Relaxed structures from a DFT study of Se on Ga's site in free-standing monolayer GaSe

They can include metastable forms and reference structures, such as a clean host or a free molecule. Learned potentials proposed many of the starting structures, and made any amorphous part.

A slab (Ga71Se73, charge -1), relaxed in HSE06:
144
Lattice="22.6561 0 0 -11.328 19.6207 0 0 0 21" pbc="T T F"
Se 0.016 2.388 7.665
Se 3.84 2.137 7.926
Se 7.586 2.177 7.943
Se -1.913 5.493 7.895
Se 1.92 5.519 7.872
Se 5.692 5.463 7.937
Se 0.002 8.748 7.938
Se 18.878 2.102 8.046
Se 11.35 2.178 7.968
Se 15.117 2.169 7.982
Se 16.992 5.441 7.973
Se 9.461 5.461 7.963
Se 13.225 5.455 7.976
Se -3.791 8.741 7.966
Se 3.8 8.75 7.951
Se 7.574 8.747 7.983
Se 11.337 8.743 7.998
Se 15.099 8.737 7.993
Se -5.681 12.017 7.998
Se -1.893 12.004 7.977
Se 1.901 12.006 7.979
Se 5.685 12.018 8.001
Se 9.459 12.028 8.037
Se 13.202 12.027 8.035
Se -3.788 15.266 7.999
Se 0.008 15.261 7.99
Se 3.804 15.268 8.026
Se -9.382 18.534 7.959
Se -5.66 18.528 8.021
Se -1.874 18.52 7.961
Se 1.903 18.52 7.981
Se 9.419 18.507 8.012
Se -7.595 15.305 8.086
Se 5.697 18.526 8.082
Se 7.604 15.309 8.154
Se 11.313 15.322 8.179
Ga 0.04 0.21 8.695
Ga 1.938 3.306 8.938
Ga -1.872 3.292 9.031
Ga -0.003 6.547 9.047
Ga 7.577 0.001 9.123
Ga 5.697 3.274 9.085
Ga 9.459 3.272 9.109
Ga 13.235 3.268 9.127
Ga 16.999 3.259 9.145
Ga 15.112 6.545 9.129
Ga -3.779 6.552 9.105
Ga 3.8 6.56 9.077
Ga 7.571 6.553 9.11
Ga 11.341 6.553 9.13
Ga -5.669 9.833 9.137
Ga -1.89 9.818 9.11
Ga 1.898 9.818 9.105
Ga 5.679 9.831 9.132
Ga -3.781 13.089 9.147
Ga 0.003 13.081 9.132
Ga -1.888 16.35 9.137
Ga 0.011 19.612 9.119
Ga 9.454 9.838 9.159
Ga 13.219 9.836 9.16
Ga -7.56 13.102 9.191
Ga 3.787 13.086 9.159
Ga 7.563 13.087 9.208
Ga 11.331 13.106 9.242
Ga 1.899 16.349 9.152
Ga -5.662 16.356 9.195
Ga 5.665 16.359 9.249
Ga -7.542 19.619 9.218
Ga 3.778 19.615 9.162
Ga -9.452 16.422 9.327
Ga 7.596 19.577 9.33
Ga 9.462 16.425 9.403
Se 22.068 0.261 10.982
Ga 1.967 3.242 11.384
Ga -1.89 3.282 11.483
Ga 5.686 3.256 11.539
Ga -0.005 6.52 11.505
Ga 3.778 6.51 11.534
Ga 17.009 3.246 11.597
Ga 9.451 3.27 11.565
Ga 13.233 3.267 11.583
Ga -3.771 6.529 11.563
Ga 7.56 6.541 11.566
Ga 11.338 6.546 11.585
Ga 15.115 6.538 11.586
Ga -5.656 9.81 11.593
Ga -1.884 9.795 11.566
Ga 1.889 9.791 11.56
Ga 5.654 9.788 11.588
Ga 9.448 9.825 11.616
Ga 13.221 9.828 11.617
Ga -7.539 13.088 11.643
Ga -3.772 13.073 11.604
Ga -0.002 13.064 11.587
Ga 3.768 13.062 11.616
Ga -1.889 16.344 11.594
Ga 1.881 16.34 11.61
Ga -3.752 19.609 11.573
Ga -0.005 19.609 11.574
Ga 3.743 19.599 11.612
Ga 7.524 13.047 11.656
Ga 11.328 13.121 11.694
Ga -5.659 16.35 11.65
Ga 5.641 16.343 11.705
Ga -7.625 19.523 11.693
Ga -9.425 16.513 11.8
Ga 7.627 19.478 11.814
Ga 9.39 16.481 11.895
Se 0.045 2.039 12.409
Se 1.867 5.375 12.627
Se 3.779 2.204 12.659
Se 7.566 2.184 12.711
Se 11.334 2.179 12.719
Se 15.105 2.181 12.748
Se 18.932 2.198 12.709
Se -1.866 5.442 12.691
Se 5.666 5.439 12.694
Se 9.445 5.449 12.721
Se 17.005 5.446 12.729
Se 13.223 5.45 12.734
Se -3.763 8.701 12.723
Se 0.007 8.68 12.691
Se 3.758 8.671 12.711
Se 7.55 8.706 12.735
Se 15.116 8.713 12.744
Se -1.88 11.962 12.736
Se 1.873 11.952 12.738
Se -0.01 15.239 12.744
Se -5.593 18.547 12.749
Se -1.873 18.528 12.738
Se 11.334 8.712 12.754
Se 5.625 11.93 12.777
Se -5.641 11.967 12.765
Se 9.434 11.973 12.805
Se 13.231 11.982 12.798
Se -7.516 15.231 12.798
Se -3.75 15.243 12.765
Se 3.726 15.222 12.792
Se 7.484 15.167 12.832
Se 1.844 18.523 12.756
Se 5.539 18.527 12.826
Se 11.344 15.275 12.854
Se -9.271 18.512 13.048
Se 9.062 18.337 13.335

A slab (Ga71Se73, charge -2, net moment 1 μB), relaxed in HSE06:
144
Lattice="22.6561 0 0 -11.328 19.6207 0 0 0 21" pbc="T T F"
Se 0.019 2.338 7.687
Se 9.348 18.465 7.787
Se 7.555 2.182 7.937
Se 11.338 2.181 7.945
Se 15.122 2.175 7.946
Se 17.002 5.436 7.947
Se -1.895 5.461 7.94
Se 1.901 5.471 7.939
Se 5.672 5.452 7.932
Se 9.449 5.458 7.94
Se 13.224 5.453 7.945
Se -3.784 8.731 7.941
Se -0.003 8.734 7.932
Se 3.782 8.736 7.929
Se 1.888 12.001 7.949
Se 5.667 12.008 7.949
Se -9.393 18.519 7.878
Se -1.896 18.529 7.94
Se 1.887 18.526 7.941
Se 3.779 2.154 8.006
Se 7.562 8.737 7.951
Se 11.333 8.736 7.957
Se 15.102 8.73 7.959
Se -5.679 12.012 7.96
Se -1.9 12.002 7.951
Se 9.453 12.02 7.977
Se 13.201 12.022 7.984
Se -3.798 15.273 7.969
Se -0.007 15.266 7.956
Se 3.783 15.267 7.969
Se -5.695 18.545 8.026
Se 5.68 18.531 8.027
Se 18.915 2.121 8.054
Se -7.598 15.301 8.055
Se 7.582 15.29 8.077
Se 11.314 15.327 8.13
Ga -0.05 0.103 8.685
Ga 7.552 0.006 9.113
Ga -1.809 3.244 9.105
Ga 1.85 3.263 9.081
Ga 5.668 3.272 9.106
Ga 9.441 3.269 9.089
Ga 13.239 3.263 9.094
Ga 17.015 3.251 9.123
Ga -3.769 6.541 9.097
Ga -0.005 6.544 9.086
Ga 7.553 6.546 9.088
Ga 11.337 6.548 9.095
Ga 15.121 6.536 9.097
Ga 3.785 6.552 9.084
Ga -5.663 9.827 9.102
Ga -1.892 9.814 9.091
Ga 1.888 9.814 9.087
Ga 5.663 9.828 9.092
Ga 9.447 9.838 9.111
Ga 13.217 9.836 9.115
Ga -7.563 13.101 9.148
Ga -3.788 13.094 9.113
Ga -0.005 13.085 9.099
Ga 3.779 13.09 9.111
Ga 7.552 13.084 9.144
Ga -1.901 16.356 9.107
Ga 1.891 16.354 9.109
Ga -0.001 19.611 9.09
Ga 3.776 19.616 9.121
Ga 11.323 13.112 9.181
Ga -5.677 16.362 9.17
Ga 5.657 16.36 9.179
Ga 7.649 19.544 9.242
Ga -7.619 19.602 9.225
Ga -9.461 16.46 9.275
Ga 9.438 16.48 9.287
Se 22.142 0.138 10.945
Ga 9.44 3.268 11.545
Ga -0.006 6.532 11.543
Ga 3.776 6.542 11.536
Ga 7.55 6.541 11.544
Ga 11.337 6.544 11.55
Ga -1.888 9.805 11.548
Ga 1.884 9.805 11.543
Ga 5.65 9.809 11.548
Ga -0.004 19.609 11.545
Ga -1.765 3.2 11.565
Ga 1.826 3.235 11.552
Ga 17.031 3.237 11.572
Ga 5.658 3.26 11.556
Ga 13.241 3.262 11.55
Ga -3.758 6.531 11.551
Ga 15.125 6.531 11.554
Ga -5.653 9.813 11.557
Ga 9.444 9.831 11.568
Ga 13.219 9.83 11.572
Ga -7.543 13.089 11.598
Ga -3.78 13.084 11.571
Ga -0.006 13.077 11.554
Ga 3.77 13.079 11.569
Ga 7.524 13.06 11.59
Ga 11.323 13.126 11.631
Ga 1.884 16.348 11.568
Ga -5.672 16.359 11.624
Ga -1.896 16.351 11.565
Ga 5.65 16.36 11.634
Ga -3.766 19.614 11.563
Ga 3.761 19.599 11.57
Ga -7.683 19.532 11.707
Ga 7.737 19.489 11.722
Ga -9.435 16.542 11.754
Ga 9.401 16.53 11.788
Se 3.771 2.204 12.68
Se 7.565 2.188 12.705
Se 11.335 2.181 12.686
Se 15.108 2.178 12.713
Se 18.935 2.172 12.674
Se 17.005 5.443 12.705
Se -1.886 5.46 12.685
Se 1.901 5.464 12.665
Se 5.669 5.458 12.694
Se 9.445 5.454 12.692
Se 13.222 5.45 12.696
Se -3.772 8.718 12.701
Se 0.001 8.722 12.693
Se 3.771 8.716 12.696
Se 7.549 8.719 12.693
Se 11.331 8.716 12.708
Se 15.112 8.715 12.701
Se -5.648 11.971 12.727
Se -1.887 11.982 12.704
Se 1.875 11.978 12.702
Se 5.632 11.954 12.727
Se 9.43 11.981 12.747
Se 13.221 11.986 12.748
Se 3.736 15.238 12.739
Se 7.499 15.183 12.742
Se -3.757 15.25 12.735
Se -0.009 15.252 12.706
Se -1.874 18.532 12.713
Se 1.852 18.527 12.716
Se 5.582 18.539 12.738
Se -5.608 18.551 12.725
Se 0.05 2.267 12.83
Se -7.53 15.225 12.751
Se 11.325 15.285 12.767
Se -9.24 18.459 13.114
Se 9.055 18.31 13.313

A slab (Ga71Se73, charge +2, net moment 1 μB), relaxed in rev-vdW-DF2:
144
Lattice="22.7553 0 0 -11.3777 19.7067 0 0 0 21" pbc="T T F"
Se 3.807 2.233 8.028
Se 18.948 2.233 8.028
Se -7.57 15.295 8.047
Se 7.57 15.295 8.047
Se -5.666 18.594 8.046
Se 5.666 18.594 8.046
Se 7.586 2.185 8.08
Se 11.377 2.183 8.093
Se 15.169 2.185 8.08
Se 0 2.354 8.07
Se -1.909 5.504 8.134
Se 1.909 5.504 8.135
Se 5.699 5.484 8.06
Se 9.48 5.466 8.09
Se 13.275 5.466 8.09
Se 17.056 5.484 8.06
Se 11.378 8.747 8.09
Se -3.797 8.778 8.062
Se 0 8.787 8.102
Se 3.797 8.778 8.063
Se 7.584 8.753 8.076
Se 15.171 8.753 8.076
Se -5.686 12.038 8.079
Se 5.686 12.038 8.079
Se 9.475 12.022 8.086
Se 13.28 12.022 8.086
Se -1.897 12.057 8.075
Se 1.897 12.057 8.075
Se -3.794 15.329 8.085
Se 0 15.331 8.08
Se 3.794 15.329 8.085
Se 11.378 15.279 8.071
Se -9.405 18.536 8.095
Se 9.405 18.536 8.096
Se -1.894 18.612 8.091
Se 1.894 18.612 8.091
Ga 0 0.075 8.686
Ga 3.877 0.061 9.185
Ga 18.878 0.061 9.185
Ga 1.987 3.33 9.311
Ga 5.715 3.31 9.253
Ga 9.484 3.28 9.265
Ga 13.271 3.28 9.265
Ga 17.041 3.31 9.253
Ga 20.768 3.33 9.311
Ga 0 6.614 9.273
Ga 3.841 6.613 9.26
Ga 7.589 6.571 9.261
Ga 11.377 6.559 9.263
Ga 15.166 6.572 9.261
Ga 18.915 6.613 9.26
Ga 9.476 9.831 9.266
Ga 13.279 9.831 9.266
Ga -1.915 9.879 9.262
Ga 1.915 9.879 9.262
Ga 5.693 9.851 9.26
Ga 17.062 9.851 9.26
Ga -3.793 13.137 9.264
Ga 0 13.144 9.264
Ga 3.793 13.137 9.264
Ga 7.575 13.111 9.265
Ga 11.378 13.076 9.27
Ga 15.18 13.111 9.264
Ga 9.468 16.271 9.279
Ga 13.287 16.271 9.279
Ga -5.694 16.406 9.255
Ga -1.893 16.42 9.265
Ga 1.892 16.42 9.265
Ga 5.694 16.406 9.255
Ga -3.786 19.704 9.261
Ga 0 19.704 9.274
Ga 3.786 19.704 9.261
Se 11.377 18.639 11.067
Ga 3.87 0.094 11.625
Ga 18.885 0.095 11.625
Ga 7.574 0.002 11.726
Ga 15.181 0.002 11.726
Ga 5.693 3.304 11.717
Ga 9.479 3.276 11.726
Ga 13.276 3.276 11.726
Ga 17.062 3.304 11.716
Ga 0 6.608 11.747
Ga 3.824 6.601 11.717
Ga 7.584 6.566 11.721
Ga 11.377 6.554 11.727
Ga 15.171 6.565 11.72
Ga 18.932 6.601 11.717
Ga 5.688 9.843 11.719
Ga 9.475 9.824 11.726
Ga 13.28 9.824 11.725
Ga 17.067 9.843 11.719
Ga -1.915 9.88 11.721
Ga 1.915 9.88 11.722
Ga -3.793 13.138 11.723
Ga 0 13.146 11.723
Ga 3.793 13.138 11.723
Ga 7.568 13.09 11.731
Ga 11.378 13.07 11.733
Ga 15.188 13.09 11.73
Ga 9.406 16.212 11.738
Ga 13.349 16.212 11.738
Ga -5.692 16.405 11.717
Ga -1.893 16.422 11.723
Ga 1.893 16.422 11.723
Ga 5.692 16.405 11.717
Ga 0 19.705 11.735
Ga -1.851 3.278 11.782
Ga 1.85 3.278 11.783
Se -9.55 18.597 12.646
Se 9.55 18.597 12.646
Se 0 2.117 12.75
Se 3.792 2.194 12.902
Se 7.57 2.187 12.901
Se 11.378 2.187 12.904
Se 15.185 2.187 12.901
Se 18.963 2.195 12.902
Se -1.916 5.508 12.862
Se 1.915 5.508 12.861
Se 5.688 5.475 12.91
Se 9.476 5.464 12.897
Se 13.28 5.464 12.896
Se 17.067 5.475 12.91
Se 7.578 8.746 12.907
Se 11.378 8.741 12.9
Se 15.177 8.746 12.907
Se -3.794 8.77 12.913
Se 0 8.797 12.886
Se 3.794 8.77 12.913
Se -5.676 12.023 12.91
Se 5.676 12.023 12.91
Se 9.473 12.012 12.911
Se 13.283 12.012 12.911
Se -1.897 12.059 12.911
Se 1.897 12.059 12.911
Se -3.796 15.336 12.899
Se 0 15.334 12.908
Se 3.796 15.336 12.899
Se 11.378 15.275 12.923
Se -5.755 18.607 12.893
Se -1.913 18.611 12.906
Se 1.913 18.611 12.906
Se 5.754 18.607 12.893
Se -7.525 15.262 12.972
Se 7.525 15.262 12.972

A slab (Ga71Se73, charge +1), relaxed in rev-vdW-DF2:
144
Lattice="22.7553 0 0 -11.3777 19.7067 0 0 0 21" pbc="T T F"
Se 3.792 2.248 8.03
Se 18.963 2.248 8.034
Se 7.588 2.192 8.086
Se 11.378 2.189 8.087
Se 15.167 2.192 8.089
Se 0 2.368 8.059
Se -1.897 5.503 8.091
Se 1.897 5.503 8.091
Se 5.691 5.49 8.078
Se 9.482 5.47 8.083
Se 13.273 5.47 8.084
Se 17.064 5.489 8.08
Se 11.378 8.747 8.086
Se -3.791 8.773 8.078
Se 0 8.773 8.091
Se 3.791 8.773 8.077
Se 7.584 8.754 8.081
Se 15.171 8.753 8.081
Se -5.684 12.037 8.087
Se 5.685 12.037 8.087
Se 9.475 12.023 8.093
Se 13.28 12.023 8.092
Se -1.895 12.053 8.086
Se 1.896 12.054 8.087
Se -7.569 15.299 8.052
Se -3.792 15.332 8.089
Se 0.001 15.335 8.083
Se 3.792 15.332 8.091
Se 7.569 15.3 8.055
Se 11.377 15.285 8.08
Se -9.407 18.546 8.102
Se 9.408 18.546 8.104
Se -5.668 18.602 8.053
Se -1.892 18.618 8.091
Se 1.893 18.618 8.092
Se 5.668 18.602 8.056
Ga 0.001 0.103 8.688
Ga 3.872 0.084 9.185
Ga 18.884 0.082 9.187
Ga 7.594 0.006 9.262
Ga 11.378 0.008 9.276
Ga 15.161 0.006 9.266
Ga 5.701 3.309 9.255
Ga 9.487 3.288 9.269
Ga 13.268 3.288 9.27
Ga 17.053 3.308 9.258
Ga 1.973 3.359 9.343
Ga 20.783 3.36 9.345
Ga -3.8 6.594 9.27
Ga 0 6.594 9.29
Ga 3.8 6.595 9.268
Ga 7.59 6.568 9.266
Ga 11.378 6.558 9.268
Ga 15.165 6.568 9.267
Ga 5.688 9.844 9.266
Ga 9.479 9.826 9.27
Ga 13.276 9.826 9.27
Ga 17.068 9.844 9.266
Ga -1.897 9.864 9.27
Ga 1.898 9.864 9.27
Ga -3.789 13.137 9.268
Ga 0 13.146 9.269
Ga 3.79 13.137 9.269
Ga 7.574 13.113 9.269
Ga 11.378 13.08 9.274
Ga 15.181 13.113 9.267
Ga 9.468 16.287 9.285
Ga 13.288 16.286 9.282
Ga -5.692 16.413 9.255
Ga -1.89 16.427 9.268
Ga 1.89 16.427 9.269
Ga 5.692 16.413 9.259
Se 11.379 18.649 11.059
Ga 3.868 0.119 11.624
Ga 18.888 0.118 11.627
Ga 7.576 0.01 11.726
Ga 11.377 0.01 11.736
Ga 15.178 0.01 11.729
Ga 5.679 3.303 11.718
Ga 9.482 3.284 11.727
Ga 13.272 3.284 11.728
Ga 17.076 3.303 11.721
Ga -3.78 6.582 11.727
Ga 0 6.585 11.749
Ga 3.781 6.582 11.726
Ga 7.585 6.562 11.724
Ga 11.377 6.553 11.728
Ga 15.17 6.562 11.725
Ga 5.682 9.836 11.724
Ga 9.478 9.82 11.728
Ga 13.277 9.82 11.728
Ga 17.073 9.836 11.724
Ga -1.897 9.864 11.729
Ga 1.897 9.865 11.729
Ga -3.789 13.138 11.726
Ga 0 13.149 11.728
Ga 3.79 13.139 11.727
Ga 7.567 13.092 11.734
Ga 11.378 13.075 11.735
Ga 15.188 13.093 11.732
Ga 9.406 16.231 11.741
Ga 13.348 16.231 11.739
Ga -5.691 16.412 11.716
Ga -1.89 16.43 11.724
Ga 1.89 16.43 11.726
Ga 5.69 16.413 11.72
Ga -1.802 3.277 11.802
Ga 1.802 3.274 11.8
Se -9.552 18.613 12.641
Se 9.555 18.613 12.641
Se 0 2.151 12.884
Se 3.784 2.203 12.908
Se 7.57 2.193 12.897
Se 11.377 2.192 12.915
Se 15.183 2.194 12.9
Se 18.972 2.203 12.909
Se -1.905 5.505 12.917
Se 1.905 5.503 12.914
Se 5.682 5.479 12.9
Se 9.477 5.467 12.909
Se 13.277 5.467 12.91
Se 17.072 5.48 12.902
Se 7.579 8.747 12.91
Se 11.378 8.741 12.912
Se 15.176 8.747 12.91
Se -3.791 8.767 12.911
Se 0 8.783 12.912
Se 3.791 8.767 12.911
Se -5.676 12.025 12.909
Se 5.676 12.024 12.91
Se 9.474 12.014 12.911
Se 13.282 12.014 12.91
Se -1.896 12.058 12.909
Se 1.896 12.058 12.91
Se -3.795 15.341 12.898
Se -0.001 15.34 12.912
Se 3.794 15.34 12.901
Se 11.378 15.283 12.921
Se -5.756 18.613 12.886
Se -1.912 18.617 12.909
Se 1.911 18.617 12.91
Se 5.756 18.614 12.89
Se -7.525 15.268 12.968
Se 7.525 15.268 12.97

A slab (Ga71Se73, net moment 1 μB), relaxed in rev-vdW-DF2:
144
Lattice="22.7553 0 0 -11.3777 19.7067 0 0 0 21" pbc="T T F"
Se 0 2.356 7.811
Se -1.924 5.529 7.93
Se 1.923 5.53 7.929
Se 3.831 2.145 8.003
Se 18.926 2.143 8.007
Se 7.598 2.187 8.004
Se 11.378 2.19 8.01
Se 15.159 2.186 8.006
Se 5.703 5.478 7.998
Se 9.488 5.482 8.01
Se 13.268 5.481 8.01
Se 17.052 5.477 7.999
Se -3.811 8.784 7.998
Se -0.001 8.785 7.98
Se 3.81 8.784 7.998
Se 7.597 8.776 8.023
Se 11.378 8.776 8.032
Se 15.158 8.776 8.023
Se -5.706 12.068 8.034
Se -1.905 12.058 8.014
Se 1.903 12.058 8.015
Se 5.704 12.067 8.034
Se -3.808 15.335 8.041
Se 0 15.331 8.026
Se 3.807 15.334 8.043
Se -9.458 18.609 8.04
Se -1.896 18.606 8.013
Se 1.898 18.606 8.014
Se 9.459 18.608 8.043
Se 9.494 12.07 8.062
Se 13.26 12.07 8.062
Se -7.623 15.366 8.121
Se 7.622 15.365 8.125
Se -5.701 18.61 8.074
Se 5.703 18.61 8.078
Se 11.376 15.369 8.169
Ga 0.001 0.182 8.89
Ga 1.94 3.331 9.058
Ga 20.816 3.331 9.06
Ga 0 6.582 9.119
Ga 7.599 0.004 9.204
Ga 15.158 0.004 9.207
Ga 5.708 3.287 9.18
Ga 9.486 3.289 9.188
Ga 13.27 3.289 9.189
Ga 17.048 3.286 9.182
Ga 3.81 6.591 9.159
Ga 7.595 6.579 9.188
Ga 11.378 6.579 9.197
Ga 15.161 6.578 9.188
Ga 18.945 6.591 9.16
Ga -5.701 9.872 9.198
Ga -1.903 9.863 9.175
Ga 1.902 9.863 9.175
Ga 5.7 9.872 9.198
Ga 9.486 9.87 9.219
Ga 13.269 9.869 9.219
Ga -3.799 13.144 9.212
Ga -0.001 13.14 9.196
Ga 3.798 13.144 9.213
Ga 7.593 13.145 9.249
Ga 15.16 13.147 9.247
Ga -1.899 16.424 9.206
Ga 1.898 16.424 9.208
Ga 0.001 19.704 9.189
Ga 11.377 13.146 9.283
Ga -5.686 16.425 9.26
Ga 5.684 16.424 9.264
Ga -7.589 19.698 9.287
Ga 7.591 19.696 9.293
Ga -9.494 16.464 9.363
Ga 9.493 16.464 9.367
Se -0.005 0.097 11.345
Ga 1.988 3.317 11.505
Ga 20.768 3.317 11.507
Ga 5.704 3.274 11.638
Ga 9.485 3.288 11.646
Ga 13.272 3.288 11.647
Ga 17.053 3.273 11.64
Ga 0 6.56 11.578
Ga 3.802 6.563 11.62
Ga 7.59 6.57 11.646
Ga 15.166 6.57 11.646
Ga 18.953 6.564 11.621
Ga -1.897 9.843 11.632
Ga 1.896 9.842 11.632
Ga 0 19.702 11.647
Ga 11.378 6.573 11.654
Ga -5.686 9.845 11.656
Ga 5.684 9.843 11.656
Ga 9.483 9.859 11.678
Ga 13.272 9.859 11.678
Ga -7.572 13.115 11.702
Ga -3.788 13.126 11.67
Ga -0.001 13.126 11.653
Ga 3.786 13.126 11.672
Ga 7.569 13.113 11.703
Ga 11.377 13.15 11.738
Ga -5.669 16.414 11.716
Ga -1.892 16.417 11.665
Ga 1.89 16.416 11.667
Ga 5.667 16.413 11.72
Ga -3.76 19.702 11.659
Ga 3.76 19.701 11.661
Ga -9.446 16.48 11.838
Ga 9.442 16.48 11.842
Ga -7.605 19.63 11.759
Ga 7.608 19.626 11.766
Se 0.002 2.177 12.551
Se 3.778 2.205 12.796
Se 7.593 2.194 12.83
Se 11.378 2.19 12.823
Se 15.163 2.194 12.831
Se 18.98 2.204 12.798
Se -1.88 5.447 12.767
Se 1.879 5.446 12.766
Se 5.685 5.469 12.81
Se 9.481 5.475 12.828
Se 13.274 5.475 12.829
Se 17.07 5.468 12.811
Se -3.782 8.735 12.817
Se -0.001 8.725 12.791
Se 3.78 8.734 12.816
Se 7.579 8.749 12.837
Se 15.176 8.749 12.837
Se 11.378 8.751 12.848
Se -1.888 12.017 12.831
Se 1.886 12.017 12.832
Se -0.002 15.311 12.839
Se -1.874 18.609 12.842
Se 1.873 18.608 12.843
Se -5.666 12.012 12.858
Se 5.664 12.01 12.86
Se 9.472 12.028 12.887
Se 13.283 12.028 12.886
Se -7.538 15.276 12.897
Se -3.765 15.307 12.864
Se 3.761 15.306 12.867
Se 7.535 15.272 12.899
Se 11.378 15.329 12.928
Se -5.615 18.617 12.866
Se 5.613 18.616 12.869
Se -9.221 18.496 13.176
Se 9.215 18.488 13.189

A slab (Ga71Se73, charge -1), relaxed in rev-vdW-DF2:
144
Lattice="22.7553 0 0 -11.3777 19.7067 0 0 0 21" pbc="T T F"
Se 0.01 2.402 7.637
Se 3.853 2.148 7.915
Se 7.615 2.188 7.934
Se -1.926 5.515 7.891
Se 1.924 5.544 7.865
Se 5.712 5.49 7.929
Se -0.002 8.787 7.93
Se 3.812 8.789 7.947
Se -9.412 18.606 7.922
Se 18.958 2.112 8.039
Se 11.396 2.189 7.961
Se 15.18 2.18 7.974
Se 9.498 5.487 7.957
Se 13.279 5.481 7.97
Se 17.063 5.466 7.965
Se -3.812 8.779 7.962
Se 7.602 8.787 7.977
Se 11.382 8.783 7.992
Se 15.161 8.776 7.986
Se -5.71 12.071 7.992
Se -1.906 12.057 7.971
Se 1.905 12.06 7.973
Se 5.705 12.072 7.995
Se 9.496 12.082 8.029
Se 13.256 12.081 8.027
Se -3.808 15.334 7.991
Se 0.004 15.329 7.984
Se 3.816 15.336 8.018
Se -5.688 18.611 8.013
Se -1.886 18.603 7.954
Se 1.907 18.602 7.975
Se 9.453 18.585 7.998
Se -7.632 15.373 8.079
Se 7.634 15.378 8.147
Se 5.717 18.607 8.073
Se 11.358 15.39 8.167
Ga 0.053 0.208 8.694
Ga 1.934 3.316 8.945
Ga -1.875 3.299 9.047
Ga 7.606 0.003 9.141
Ga 5.717 3.29 9.1
Ga 9.495 3.288 9.127
Ga 13.29 3.283 9.145
Ga -3.798 6.579 9.125
Ga -0.009 6.577 9.065
Ga 3.811 6.588 9.097
Ga 7.599 6.583 9.129
Ga 11.386 6.583 9.149
Ga 15.174 6.575 9.148
Ga -1.902 9.861 9.13
Ga 1.9 9.862 9.124
Ga 0.006 19.699 9.138
Ga 17.071 3.275 9.162
Ga -5.698 9.877 9.157
Ga 5.699 9.876 9.152
Ga 9.49 9.884 9.178
Ga 13.272 9.881 9.179
Ga -3.802 13.148 9.166
Ga -0.002 13.139 9.151
Ga 3.799 13.145 9.178
Ga 7.592 13.147 9.228
Ga -7.598 13.162 9.21
Ga -5.691 16.43 9.211
Ga -1.901 16.424 9.155
Ga 1.903 16.422 9.171
Ga -7.585 19.703 9.232
Ga 3.793 19.702 9.181
Ga 11.377 13.166 9.258
Ga 5.684 16.432 9.265
Ga -9.5 16.503 9.34
Ga 7.627 19.663 9.347
Ga 9.502 16.5 9.419
Se 22.155 0.217 10.994
Ga 1.96 3.245 11.395
Ga -1.886 3.286 11.504
Ga -0.01 6.549 11.524
Ga 5.708 3.271 11.556
Ga 9.488 3.285 11.585
Ga 13.287 3.283 11.603
Ga 17.079 3.262 11.616
Ga 3.787 6.535 11.555
Ga 7.588 6.571 11.586
Ga 11.382 6.576 11.606
Ga 15.177 6.569 11.606
Ga 18.964 6.554 11.585
Ga -1.897 9.838 11.587
Ga 1.891 9.834 11.581
Ga 5.673 9.832 11.61
Ga -5.686 9.855 11.615
Ga 9.484 9.871 11.637
Ga 13.274 9.874 11.637
Ga -3.795 13.133 11.625
Ga -0.007 13.123 11.608
Ga 3.781 13.12 11.637
Ga -1.903 16.417 11.614
Ga 1.885 16.413 11.631
Ga -3.778 19.696 11.593
Ga -0.011 19.696 11.595
Ga 3.758 19.687 11.633
Ga 7.555 13.11 11.678
Ga -7.58 13.151 11.664
Ga 11.373 13.181 11.712
Ga -5.69 16.425 11.668
Ga 5.661 16.418 11.722
Ga -7.678 19.615 11.709
Ga -9.481 16.601 11.816
Ga 7.652 19.573 11.832
Ga 9.435 16.559 11.912
Se 0.046 2.017 12.464
Se 3.788 2.216 12.697
Se 1.864 5.388 12.669
Se -1.875 5.46 12.736
Se 5.686 5.462 12.74
Se 0.002 8.718 12.739
Se 7.594 2.195 12.757
Se 11.379 2.19 12.765
Se 15.168 2.192 12.796
Se 19.013 2.209 12.753
Se 9.481 5.473 12.768
Se 13.276 5.475 12.78
Se 17.074 5.47 12.777
Se -3.784 8.739 12.77
Se 3.768 8.707 12.758
Se 7.578 8.746 12.783
Se 11.379 8.753 12.8
Se 15.176 8.753 12.791
Se -5.673 12.024 12.812
Se -1.894 12.016 12.783
Se 1.877 12.006 12.785
Se 5.647 11.986 12.824
Se 13.283 12.038 12.845
Se -7.563 15.31 12.839
Se -3.774 15.313 12.811
Se -0.015 15.308 12.79
Se 3.741 15.291 12.839
Se -5.635 18.634 12.79
Se -1.889 18.611 12.784
Se 1.848 18.607 12.801
Se 9.471 12.029 12.852
Se 7.519 15.245 12.878
Se 11.39 15.347 12.9
Se 5.564 18.611 12.874
Se -9.344 18.613 13.085
Se 9.128 18.442 13.363
